Relaxed structures from a DFT study of the etch step (*Ge)(*GeH)2GeH + HF(g) + NH3(g) → (*Ge)(*GeH)2GeF + H2(g) + NH3(g) (HF replacing H, with NH3 as the proton's relay) on Ge(110), with one H on each top Ge atom

They can include metastable forms, forms that only their symmetry keeps from distorting, and reference structures, such as a clean host or a free molecule. Many lattices were held, and may come from another functional. Learned potentials proposed many of the starting structures, and made any amorphous part.

A slab (1 F, 60 Ge, 28 H and 1 N atoms), relaxed in r2SCAN+rVV10 with the first 24 atoms held:
90
Lattice="11.9997 0 0 0 11.3135 0 0 0 27.5" pbc="T T F"
H 2 0.518 6
H 6 0.518 6
H 10 0.518 6
H 0 3.724 6
H 4 3.724 6
H 8 3.724 6
H 2 6.175 6
H 6 6.175 6
H 10 6.175 6
H 0 9.381 6
H 4 9.381 6
H 8 9.381 6
Ge 2 1.414 7.253
Ge 6 1.414 7.253
Ge 10 1.414 7.253
Ge 0 2.828 7.253
Ge 4 2.828 7.253
Ge 8 2.828 7.253
Ge 2 7.071 7.253
Ge 6 7.071 7.253
Ge 10 7.071 7.253
Ge 0 8.485 7.253
Ge 4 8.485 7.253
Ge 8 8.485 7.253
Ge 2.001 0 9.238
Ge 6.002 0.001 9.238
Ge 10.001 0 9.238
Ge 0 4.244 9.237
Ge 4.002 4.244 9.236
Ge 8.002 4.245 9.236
Ge 2.001 5.656 9.238
Ge 6.002 5.656 9.238
Ge 10.001 5.658 9.239
Ge 0.001 9.9 9.237
Ge 4.002 9.902 9.233
Ge 8.001 9.9 9.236
Ge 2.004 1.413 11.234
Ge 6.001 1.413 11.233
Ge 10.003 1.41 11.235
Ge 0.003 2.828 11.231
Ge 4.003 2.832 11.231
Ge 8.003 2.828 11.231
Ge 2.003 7.064 11.237
Ge 6.001 7.064 11.237
Ge 10.002 7.066 11.239
Ge 0.004 8.484 11.233
Ge 4.002 8.483 11.223
Ge 8.001 8.484 11.233
Ge 2.004 0.01 13.239
Ge 6.001 0.01 13.237
Ge 0.003 4.231 13.237
Ge 4.003 4.212 13.248
Ge 8.001 4.231 13.236
Ge 2.008 5.639 13.229
Ge 5.996 5.64 13.229
Ge 10.001 5.647 13.234
Ge 0.007 9.901 13.229
Ge 4.002 9.905 13.212
Ge 7.997 9.901 13.229
Ge 10.002 11.31 13.233
Ge 2.012 1.422 15.232
Ge 5.996 1.422 15.228
Ge 10.003 1.421 15.213
Ge 0.007 2.802 15.215
Ge 7.999 2.801 15.215
Ge 1.997 7.071 15.204
Ge 6.001 7.072 15.204
Ge 9.999 7.08 15.211
Ge 0.002 8.466 15.204
Ge 3.998 8.456 15.172
Ge 7.997 8.466 15.203
Ge 4.005 2.814 15.256
H 3.998 9.373 16.426
H 1.982 0.49 16.466
H 6.025 0.492 16.457
H 10.001 0.511 16.468
H 8.004 3.71 16.47
H 11.994 3.712 16.47
H 4.006 3.777 16.459
H 2.009 6.181 16.473
H 5.987 6.182 16.472
H 9.997 6.181 16.474
H 0.007 9.363 16.469
H 7.987 9.365 16.468
F 3.994 1.751 18.162
H 3.647 10.042 18.433
H 4.11 0.818 18.459
H 5.23 10.309 18.707
N 4.298 10.646 18.924
H 4.149 10.52 19.919

A slab (1 F, 60 Ge, 28 H and 1 N atoms), relaxed in r2SCAN+rVV10 with the first 24 atoms held:
90
Lattice="11.9997 0 0 0 11.3135 0 0 0 27.5" pbc="T T F"
H 2 0.518 6
H 6 0.518 6
H 10 0.518 6
H 0 3.724 6
H 4 3.724 6
H 8 3.724 6
H 2 6.175 6
H 6 6.175 6
H 10 6.175 6
H 0 9.381 6
H 4 9.381 6
H 8 9.381 6
Ge 2 1.414 7.253
Ge 6 1.414 7.253
Ge 10 1.414 7.253
Ge 0 2.828 7.253
Ge 4 2.828 7.253
Ge 8 2.828 7.253
Ge 2 7.071 7.253
Ge 6 7.071 7.253
Ge 10 7.071 7.253
Ge 0 8.485 7.253
Ge 4 8.485 7.253
Ge 8 8.485 7.253
Ge 2.004 0.003 9.239
Ge 10.001 0.001 9.239
Ge 0.002 4.242 9.236
Ge 4.004 4.245 9.237
Ge 8 4.246 9.236
Ge 2.001 5.655 9.237
Ge 6.002 5.659 9.242
Ge 10.003 5.655 9.236
Ge 0.004 9.902 9.239
Ge 4.001 9.9 9.235
Ge 8.003 9.9 9.235
Ge 6.002 11.31 9.232
Ge 2.008 1.416 11.236
Ge 6.005 1.412 11.225
Ge 10 1.415 11.237
Ge 0.004 2.827 11.231
Ge 4.01 2.836 11.241
Ge 7.999 2.837 11.239
Ge 2.011 7.062 11.233
Ge 6.009 7.062 11.246
Ge 10.013 7.064 11.231
Ge 0.013 8.484 11.233
Ge 4.011 8.48 11.226
Ge 8.011 8.478 11.226
Ge 0.008 4.233 13.23
Ge 4.019 4.249 13.246
Ge 7.99 4.259 13.237
Ge 2.005 5.65 13.233
Ge 10.01 5.651 13.229
Ge 0.013 9.894 13.234
Ge 4 9.878 13.23
Ge 8.021 9.876 13.23
Ge 2.014 11.311 13.229
Ge 6.011 11.277 13.201
Ge 10.009 11.308 13.229
Ge 6.001 5.701 13.287
Ge 6.017 1.46 15.125
Ge 2.001 1.412 15.215
Ge 10.017 1.413 15.214
Ge 0.01 2.808 15.21
Ge 3.99 2.811 15.23
Ge 8.036 2.823 15.221
Ge 2.007 7.076 15.208
Ge 10.008 7.072 15.207
Ge 0.006 8.458 15.209
Ge 3.987 8.486 15.232
Ge 8.027 8.481 15.231
Ge 6.005 7.131 15.297
H 3.879 9.449 16.435
H 8.131 9.44 16.437
H 1.988 0.505 16.469
H 10.016 0.514 16.474
H 0.01 3.709 16.471
H 4.021 3.699 16.497
H 8.002 3.709 16.49
H 1.998 6.166 16.463
H 6.003 6.173 16.506
H 10.015 6.162 16.461
H 0.004 9.362 16.467
F 6.026 0.373 16.553
H 6.013 9.846 17.728
N 5.989 8.906 18.117
H 4.311 0.588 18.378
H 6.804 8.818 18.716
H 5.177 8.865 18.725
H 3.776 0.64 18.895

A slab (1 F, 60 Ge, 28 H and 1 N atoms), relaxed in r2SCAN+rVV10 with the first 24 atoms held:
90
Lattice="11.9997 0 0 0 11.3135 0 0 0 27.5" pbc="T T F"
H 2 0.518 6
H 6 0.518 6
H 10 0.518 6
H 0 3.724 6
H 4 3.724 6
H 8 3.724 6
H 2 6.175 6
H 6 6.175 6
H 10 6.175 6
H 0 9.381 6
H 4 9.381 6
H 8 9.381 6
Ge 2 1.414 7.253
Ge 6 1.414 7.253
Ge 10 1.414 7.253
Ge 0 2.828 7.253
Ge 4 2.828 7.253
Ge 8 2.828 7.253
Ge 2 7.071 7.253
Ge 6 7.071 7.253
Ge 10 7.071 7.253
Ge 0 8.485 7.253
Ge 4 8.485 7.253
Ge 8 8.485 7.253
Ge 2.002 0.001 9.239
Ge 9.997 0.002 9.239
Ge 3.997 4.242 9.239
Ge 7.995 4.242 9.238
Ge 11.998 4.243 9.234
Ge 1.997 5.656 9.237
Ge 5.996 5.655 9.242
Ge 9.997 5.654 9.235
Ge -0.001 9.902 9.238
Ge 3.998 9.898 9.235
Ge 8.001 9.899 9.235
Ge 6 11.308 9.23
Ge 2.005 1.413 11.236
Ge 6.001 1.409 11.224
Ge 9.997 1.414 11.237
Ge 0.001 2.825 11.226
Ge 4.006 2.833 11.241
Ge 7.996 2.834 11.24
Ge 1.997 7.065 11.233
Ge 5.996 7.059 11.247
Ge 9.999 7.063 11.23
Ge 3.998 8.48 11.227
Ge 7.998 8.478 11.225
Ge 11.997 8.483 11.232
Ge 0 4.235 13.223
Ge 4.013 4.249 13.244
Ge 7.983 4.255 13.238
Ge 1.999 5.65 13.231
Ge 10.001 5.65 13.228
Ge 3.989 9.877 13.232
Ge 8.01 9.875 13.229
Ge 11.998 9.89 13.235
Ge 1.999 11.307 13.229
Ge 5.999 11.275 13.201
Ge 9.998 11.308 13.231
Ge 5.996 5.701 13.291
Ge 5.999 1.457 15.126
Ge 1.983 1.41 15.214
Ge 10.005 1.415 15.215
Ge 3.972 2.809 15.228
Ge 8.02 2.818 15.222
Ge 11.997 2.812 15.204
Ge 2 7.073 15.21
Ge 9.999 7.071 15.206
Ge -0.001 8.456 15.21
Ge 3.979 8.486 15.236
Ge 8.019 8.482 15.232
Ge 5.998 7.132 15.303
H 3.871 9.447 16.441
H 8.131 9.442 16.435
H 1.971 0.507 16.47
H 10.01 0.516 16.476
H 0.001 3.713 16.464
H 4.006 3.7 16.495
H 7.987 3.708 16.488
H 1.993 6.162 16.463
H 5.996 6.174 16.513
H 10.007 6.16 16.459
H 11.997 9.362 16.467
F 6.01 0.366 16.551
H 6.032 9.849 17.726
N 6.01 8.909 18.116
H 4.267 0.543 18.342
H 6.826 8.823 18.714
H 5.199 8.867 18.725
H 3.726 0.602 18.853

A slab (1 F, 60 Ge, 28 H and 1 N atoms), relaxed in r2SCAN+rVV10 with the first 24 atoms held:
90
Lattice="11.9997 0 0 0 11.3135 0 0 0 27.5" pbc="T T F"
H 2 0.518 6
H 6 0.518 6
H 10 0.518 6
H 0 3.724 6
H 4 3.724 6
H 8 3.724 6
H 2 6.175 6
H 6 6.175 6
H 10 6.175 6
H 0 9.381 6
H 4 9.381 6
H 8 9.381 6
Ge 2 1.414 7.253
Ge 6 1.414 7.253
Ge 10 1.414 7.253
Ge 0 2.828 7.253
Ge 4 2.828 7.253
Ge 8 2.828 7.253
Ge 2 7.071 7.253
Ge 6 7.071 7.253
Ge 10 7.071 7.253
Ge 0 8.485 7.253
Ge 4 8.485 7.253
Ge 8 8.485 7.253
Ge 2.002 0 9.238
Ge 6.001 -0.001 9.234
Ge 10.003 0 9.238
Ge -0.001 4.247 9.235
Ge 3.997 4.244 9.238
Ge 7.997 4.246 9.236
Ge 2 5.659 9.239
Ge 5.997 5.657 9.239
Ge 9.998 5.657 9.238
Ge 0.003 9.9 9.237
Ge 4.002 9.9 9.236
Ge 8.002 9.902 9.235
Ge 2.001 1.412 11.236
Ge 5.999 1.41 11.226
Ge 9.999 1.413 11.233
Ge 0 2.83 11.23
Ge 4.001 2.83 11.235
Ge 7.998 2.829 11.23
Ge 2.003 7.068 11.238
Ge 5.999 7.064 11.239
Ge 9.998 7.066 11.237
Ge 0 8.483 11.234
Ge 4.002 8.486 11.235
Ge 7.998 8.484 11.229
Ge 2.003 0 13.235
Ge 5.998 0.013 13.228
Ge 0.002 4.242 13.232
Ge 4.002 4.227 13.247
Ge 7.998 4.228 13.24
Ge 5.999 5.649 13.237
Ge 2.007 5.652 13.236
Ge 9.996 5.65 13.235
Ge 0.002 9.896 13.232
Ge 4.005 9.901 13.232
Ge 7.991 9.9 13.225
Ge 9.998 11.306 13.226
Ge 2.006 1.427 15.216
Ge 5.99 1.419 15.219
Ge 9.997 1.434 15.195
Ge 0.005 2.812 15.209
Ge 4.004 2.816 15.242
Ge 7.986 2.808 15.229
Ge 2.006 7.086 15.212
Ge 6 7.075 15.22
Ge 10.002 7.083 15.213
Ge 0.003 8.47 15.212
Ge 4.007 8.474 15.212
Ge 7.997 8.467 15.202
H 5.978 0.442 16.408
H 1.988 0.515 16.468
H 10.019 0.511 16.451
H 4.001 3.726 16.489
H 8.008 3.717 16.477
H 11.992 3.714 16.469
H 2.006 6.183 16.471
H 6.006 6.173 16.478
H 9.994 6.183 16.474
H 4.008 9.376 16.473
H 8.001 9.375 16.465
H 11.998 9.374 16.471
H 8.436 0.574 17.951
F 6.064 2.54 18.236
H 6.694 1.807 18.411
N 7.697 0.598 18.65
H 7.199 11.03 18.578
H 8.142 0.623 19.561

A slab (1 F, 60 Ge, 28 H and 1 N atoms), relaxed in r2SCAN+rVV10 with the first 24 atoms held:
90
Lattice="11.9997 0 0 0 11.3135 0 0 0 27.5" pbc="T T F"
H 2 0.518 6
H 6 0.518 6
H 10 0.518 6
H 0 3.724 6
H 4 3.724 6
H 8 3.724 6
H 2 6.175 6
H 6 6.175 6
H 10 6.175 6
H 0 9.381 6
H 4 9.381 6
H 8 9.381 6
Ge 2 1.414 7.253
Ge 6 1.414 7.253
Ge 10 1.414 7.253
Ge 0 2.828 7.253
Ge 4 2.828 7.253
Ge 8 2.828 7.253
Ge 2 7.071 7.253
Ge 6 7.071 7.253
Ge 10 7.071 7.253
Ge 0 8.485 7.253
Ge 4 8.485 7.253
Ge 8 8.485 7.253
Ge 2.003 0.002 9.239
Ge 6.001 0.001 9.237
Ge 10.001 0 9.239
Ge 0.003 4.243 9.237
Ge 4 4.243 9.239
Ge 8.002 4.246 9.235
Ge 2.002 5.656 9.237
Ge 6 5.655 9.237
Ge 10.004 5.656 9.237
Ge 0.004 9.902 9.236
Ge 4.001 9.901 9.235
Ge 8 9.901 9.236
Ge 2.005 1.413 11.236
Ge 6.003 1.416 11.228
Ge 10.004 1.414 11.234
Ge 0.006 2.831 11.234
Ge 4.003 2.832 11.24
Ge 8.005 2.833 11.23
Ge 2.008 7.061 11.239
Ge 6.001 7.062 11.237
Ge 10.008 7.069 11.233
Ge 0.011 8.484 11.231
Ge 4.004 8.483 11.227
Ge 8.003 8.48 11.229
Ge 2.005 0.007 13.237
Ge 6.007 0.005 13.223
Ge 10.008 -0.001 13.231
Ge 0.006 4.237 13.237
Ge 8.007 4.245 13.229
Ge 2.012 5.643 13.238
Ge 5.995 5.645 13.236
Ge 10.008 5.658 13.231
Ge 0.009 9.898 13.227
Ge 4.005 9.905 13.215
Ge 8.005 9.901 13.22
Ge 4.004 4.21 13.266
Ge 2.006 1.403 15.238
Ge 6.016 1.419 15.205
Ge 10.008 1.428 15.208
Ge 0.015 2.804 15.213
Ge 8.007 2.812 15.2
Ge 1.993 7.078 15.211
Ge 5.996 7.085 15.208
Ge 10 7.085 15.212
Ge -0.001 8.474 15.209
Ge 3.991 8.469 15.188
Ge 7.997 8.472 15.199
Ge 4.006 2.783 15.265
H 6.089 0.484 16.424
H 3.967 9.385 16.442
H 1.959 0.473 16.469
H 9.997 0.52 16.465
H 0.002 3.713 16.467
H 4.016 3.711 16.499
H 8.001 3.714 16.46
H 2.004 6.186 16.479
H 5.991 6.194 16.478
H 9.994 6.184 16.473
H 0.001 9.373 16.47
H 7.99 9.376 16.464
H 5.566 9.929 17.908
F 4.048 1.263 18.131
H 4.549 0.452 18.372
N 5.366 10.46 18.751
H 6.256 10.676 19.188
H 4.857 9.846 19.379

A slab (1 F, 60 Ge, 28 H and 1 N atoms), relaxed in r2SCAN+rVV10 with the first 24 atoms held:
90
Lattice="11.9997 0 0 0 11.3135 0 0 0 27.5" pbc="T T F"
H 2 0.518 6
H 6 0.518 6
H 10 0.518 6
H 0 3.724 6
H 4 3.724 6
H 8 3.724 6
H 2 6.175 6
H 6 6.175 6
H 10 6.175 6
H 0 9.381 6
H 4 9.381 6
H 8 9.381 6
Ge 2 1.414 7.253
Ge 6 1.414 7.253
Ge 10 1.414 7.253
Ge 0 2.828 7.253
Ge 4 2.828 7.253
Ge 8 2.828 7.253
Ge 2 7.071 7.253
Ge 6 7.071 7.253
Ge 10 7.071 7.253
Ge 0 8.485 7.253
Ge 4 8.485 7.253
Ge 8 8.485 7.253
Ge 2 0 9.238
Ge 6 0 9.236
Ge 10 0.001 9.239
Ge 3.998 4.244 9.237
Ge 7.998 4.245 9.237
Ge 11.997 4.246 9.234
Ge 1.999 5.657 9.236
Ge 5.998 5.657 9.239
Ge 9.997 5.658 9.239
Ge 0 9.901 9.236
Ge 4 9.9 9.236
Ge 8 9.903 9.234
Ge 2 1.413 11.233
Ge 5.999 1.411 11.228
Ge 9.999 1.413 11.236
Ge 0 2.83 11.229
Ge 4.001 2.83 11.232
Ge 7.998 2.83 11.235
Ge 2.002 7.065 11.235
Ge 6 7.064 11.238
Ge 9.997 7.067 11.238
Ge 0 8.484 11.233
Ge 4.001 8.484 11.23
Ge 7.998 8.486 11.229
Ge 2.003 0.002 13.231
Ge 5.998 0.013 13.23
Ge 0.001 4.244 13.228
Ge 4.001 4.222 13.246
Ge 7.996 4.23 13.243
Ge 5.996 5.647 13.235
Ge 2.007 5.65 13.232
Ge 9.995 5.652 13.235
Ge 0.004 9.897 13.232
Ge 4.004 9.899 13.227
Ge 7.994 9.903 13.226
Ge 10.001 11.309 13.232
Ge 2.007 1.426 15.212
Ge 5.992 1.419 15.222
Ge 10.002 1.441 15.198
Ge 0.011 2.819 15.207
Ge 4.006 2.813 15.242
Ge 7.988 2.812 15.235
Ge 2.001 7.082 15.209
Ge 5.995 7.076 15.214
Ge 9.999 7.085 15.211
Ge 0.001 8.469 15.21
Ge 4 8.471 15.206
Ge 7.995 8.466 15.198
H 5.981 0.442 16.411
H 1.986 0.514 16.465
H 10.027 0.52 16.455
H 0.003 3.721 16.467
H 3.997 3.726 16.486
H 8.008 3.719 16.485
H 2.002 6.18 16.469
H 6.001 6.177 16.475
H 9.995 6.185 16.472
H 0 9.37 16.472
H 4 9.372 16.467
H 7.999 9.371 16.462
H 8.444 0.611 17.985
F 6.028 2.536 18.229
H 6.671 1.815 18.409
H 7.203 11.046 18.572
N 7.686 0.62 18.663
H 8.105 0.646 19.587
